Relaxed structures: HgGa2Po4

Films of HgGa2Po4 with (101) faces were cut to different thicknesses. Each has the bulk's composition, and bare surfaces. Indices refer to the conventional cell of the ordered crystal (I-42m). The in-plane lattice was held at the bulk's, and all atoms relaxed.

HgGa2Po4 (I-42m), relaxed in PBEsol:
{"group": "I-42m", "cell": {"a": 6.122, "c": 12.617}, "sites": [["Ga", "4d", 0, 0.5, 0.25], ["Hg", "2a", 0, 0, 0], ["Po", "8i", 0.2113, 0.2113, 0.6175]]}

The (101) surface of HgGa2Po4 (I-42m), 5.5 Å film, relaxed in r2SCAN:
7
Lattice="7.7996 0.0347 0 -2.4724 5.6623 0 0 0 17.4717" pbc="T T F"
Po 2.935 2.638 6.387
Po 6.628 1.25 7.64
Ga 1.538 1.109 7.941
Hg 2.933 4.355 8.736
Ga 6.263 3.172 9.531
Po 0.227 5.196 9.832
Po 4.191 3.186 11.084

The (101) surface of HgGa2Po4 (I-42m), 5.5 Å film, relaxed in PBEsol:
7
Lattice="7.6487 -0.0011 0 -2.4504 5.6118 0 0 0 17.4717" pbc="T T F"
Po 3.049 2.558 6.45
Po 6.429 1.224 7.58
Ga 1.492 1.125 7.963
Hg 2.835 4.345 8.736
Ga 6.109 3.142 9.509
Po 0.23 5.199 9.892
Po 3.999 2.973 11.022

The (101) surface of HgGa2Po4 (I-42m), 11.0 Å film, relaxed in r2SCAN:
14
Lattice="7.7996 0.0347 0 -2.4724 5.6623 0 0 0 22.9793" pbc="T T F"
Po 3.074 2.541 6.404
Po 6.586 1.502 7.718
Ga 1.474 1.067 7.854
Hg 2.955 4.551 8.46
Po 0.268 5.188 9.654
Ga -1.156 2.876 10.118
Po 4.081 3.304 10.939
Po 0.421 1.706 12.041
Ga 4.295 5.256 12.862
Po 4.104 0.121 13.325
Hg 0.272 3.38 14.52
Ga 3.834 2.097 15.126
Po 5.367 4.341 15.262
Po 1.665 1.926 16.575

The (101) surface of HgGa2Po4 (I-42m), 11.0 Å film, relaxed in PBEsol:
14
Lattice="7.6487 -0.0011 0 -2.4504 5.6118 0 0 0 22.9793" pbc="T T F"
Po 3.182 2.5 6.539
Po 6.375 1.473 7.693
Ga 1.43 1.081 7.898
Hg 2.856 4.499 8.573
Po 0.245 5.164 9.738
Ga -1.151 2.832 10.106
Po 3.956 3.19 10.989
Po 0.47 1.668 11.99
Ga 4.204 5.17 12.873
Po 3.995 0.12 13.241
Hg 0.257 3.364 14.406
Ga 3.734 2.087 15.082
Po 5.284 4.338 15.287
Po 1.502 1.767 16.44

The (101) surface of HgGa2Po4 (I-42m), 16.5 Å film, relaxed in r2SCAN:
21
Lattice="7.7996 0.0347 0 -2.4724 5.6623 0 0 0 28.4869" pbc="T T F"
Po 3.077 2.503 6.366
Po 6.591 1.509 7.7
Ga 1.479 1.062 7.855
Hg 2.97 4.547 8.387
Po 0.286 5.157 9.628
Ga -1.174 2.875 10.114
Po 4.042 3.313 10.884
Po 0.41 1.636 11.998
Ga 4.206 5.216 12.861
Po 4.074 0.353 13.327
Hg 0.307 3.545 14.243
Po 5.415 4.309 15.159
Ga 4.231 1.856 15.626
Po 1.637 2.172 16.488
Po 5.738 0.682 17.603
Ga 1.805 4.175 18.373
Po -0.861 4.656 18.858
Hg 5.562 2.308 20.1
Ga 1.331 0.997 20.632
Po 2.856 3.249 20.786
Po 6.988 0.84 22.121

The (101) surface of HgGa2Po4 (I-42m), 16.5 Å film, relaxed in PBEsol:
21
Lattice="7.6487 -0.0011 0 -2.4504 5.6118 0 0 0 28.4869" pbc="T T F"
Po 3.208 2.461 6.53
Po 6.398 1.496 7.718
Ga 1.454 1.099 7.949
Hg 2.874 4.506 8.513
Po 0.287 5.142 9.755
Ga -1.15 2.841 10.149
Po 3.923 3.212 10.946
Po 0.47 1.611 12.004
Ga 4.114 5.14 12.885
Po 3.962 0.342 13.29
Hg 0.294 3.485 14.243
Po 5.304 4.269 15.197
Ga 4.132 1.807 15.602
Po 1.548 2.081 16.483
Po 5.676 0.636 17.541
Ga 1.747 4.106 18.338
Po -0.917 4.616 18.731
Hg 5.44 2.285 19.973
Ga 1.255 1.012 20.538
Po 2.801 3.266 20.769
Po 6.713 0.651 21.957
